Relaxed structures: MgSe/GaSb on InAs0.75P0.25(110)

Each layer is strained to the substrate's lattice, and an alloy is one quasirandom cell.

Bulk MgSe, strained in its (110) plane (MgSe), relaxed in r2SCAN+rVV10:
{"group": "Imm2", "cell": {"a": 4.131, "b": 4.268, "c": 6.036}, "sites": [["Mg", "2a", 0, 0, 0.2529], ["Se", "2b", 0, 0.5, 0.4971]]}

Bulk GaSb, strained in its (110) plane (GaSb), relaxed in r2SCAN+rVV10:
{"group": "Imm2", "cell": {"a": 4.268, "b": 4.35, "c": 6.036}, "sites": [["Ga", "2a", 0, 0, 0.0015], ["Sb", "2b", 0, 0.5, 0.2485]]}

A superlattice of the two layers (8 Ga, 8 Mg, 8 Sb and 8 Se atoms), relaxed in r2SCAN:
32
Lattice="4.2681 0 0 0 6.036 0 0 0 33.9239" pbc="T T T"
Se 2.134 4.389 1.042
Mg 0 5.858 1.103
Mg 2.134 2.813 3.098
Se 0 1.36 3.163
Se 2.134 4.38 5.152
Mg 0 5.85 5.206
Mg 2.134 2.843 7.219
Se 0 1.372 7.252
Se 2.134 4.39 9.273
Mg 0 5.861 9.307
Mg 2.134 2.832 11.32
Se 0 1.362 11.374
Se 2.134 4.379 13.362
Mg 0 5.831 13.427
Mg 2.134 2.84 15.421
Se 0 1.371 15.483
Sb 2.134 4.62 17.568
Ga 0 0.094 17.669
Sb 0 1.701 19.763
Ga 2.134 3.237 19.796
Ga 0 0.19 21.935
Sb 2.134 4.7 21.98
Sb 0 1.677 24.119
Ga 2.134 3.202 24.151
Ga 0 0.184 26.294
Sb 2.134 4.695 26.326
Sb 0 1.682 28.466
Ga 2.134 3.209 28.51
Ga 0 0.22 30.649
Sb 2.134 4.719 30.683
Ga 2.134 3.113 32.778
Sb 0 1.602 32.879
